Relaxed structures: GaSb/Al0.0625Ga0.9375Sb on InAs(001)

Each layer is strained to the substrate's lattice, and an alloy is one quasirandom cell.

A superlattice of the two layers (Al2Ga46Sb48), relaxed in r2SCAN:
96
Lattice="8.6069 0 0 0 8.6069 0 0 0 36.8122" pbc="T T T"
Ga 0 0 0.76
Ga 4.303 0 0.762
Ga 0 4.303 0.761
Ga 4.303 4.303 0.766
Sb 2.151 0 2.296
Sb 6.455 0 2.296
Sb 2.151 4.303 2.297
Sb 6.456 4.303 2.297
Ga 2.151 2.151 3.83
Ga 6.455 2.151 3.83
Ga 2.151 6.455 3.83
Ga 6.455 6.455 3.83
Sb 0 2.151 5.364
Sb 4.303 2.152 5.363
Sb 0 6.455 5.364
Sb 4.303 6.455 5.363
Ga 0 0 6.897
Ga 4.303 0 6.897
Ga 0 4.303 6.897
Ga 4.303 4.303 6.896
Sb 2.152 0 8.429
Sb 6.455 0 8.429
Sb 2.152 4.303 8.429
Sb 6.455 4.303 8.429
Ga 2.152 2.152 9.961
Ga 6.455 2.152 9.961
Ga 2.152 6.455 9.961
Ga 6.455 6.455 9.961
Sb 0 2.152 11.495
Sb 4.303 2.151 11.494
Sb 0 6.455 11.495
Sb 4.303 6.456 11.494
Ga 0 0 13.028
Ga 4.304 0 13.028
Ga 0 4.303 13.027
Ga 4.304 4.303 13.025
Sb 2.152 0 14.562
Sb 6.455 0 14.562
Sb 2.154 4.303 14.558
Sb 6.453 4.303 14.558
Ga 2.154 2.154 16.093
Ga 6.453 2.154 16.093
Ga 2.154 6.453 16.093
Ga 6.453 6.453 16.093
Sb 0 2.159 17.623
Sb 4.304 2.152 17.63
Sb 0 6.448 17.623
Sb 4.304 6.455 17.63
Al 0 0 19.166
Ga 4.304 0 19.166
Ga 0 4.304 19.162
Ga 4.304 4.303 19.164
Sb 2.16 0 20.708
Sb 6.447 0 20.708
Sb 2.152 4.303 20.699
Sb 6.455 4.303 20.699
Ga 2.155 2.154 22.238
Ga 6.452 2.154 22.238
Ga 2.155 6.453 22.237
Ga 6.452 6.453 22.237
Sb 0 2.152 23.768
Sb 4.304 2.154 23.772
Sb 0 6.455 23.768
Sb 4.304 6.453 23.772
Ga 0 0 25.303
Ga 4.304 0 25.304
Ga 0 4.304 25.303
Ga 4.304 4.304 25.303
Sb 2.152 0 26.837
Sb 6.455 0 26.837
Sb 2.154 4.304 26.833
Sb 6.453 4.304 26.833
Ga 2.155 2.155 28.367
Ga 6.452 2.155 28.367
Ga 2.155 6.452 28.367
Ga 6.452 6.452 28.367
Sb 0 2.16 29.896
Sb 4.304 2.152 29.906
Sb 0 6.447 29.896
Sb 4.303 6.455 29.906
Al 0 0 31.438
Ga 4.303 0 31.443
Ga 0 4.303 31.437
Ga 4.303 4.303 31.44
Sb 2.159 0 32.981
Sb 6.448 0 32.981
Sb 2.152 4.303 32.972
Sb 6.455 4.303 32.972
Ga 2.155 2.155 34.51
Ga 6.452 2.155 34.51
Ga 2.155 6.452 34.51
Ga 6.452 6.452 34.51
Sb 0 2.152 36.04
Sb 4.303 2.155 36.045
Sb 0 6.455 36.04
Sb 4.303 6.452 36.045
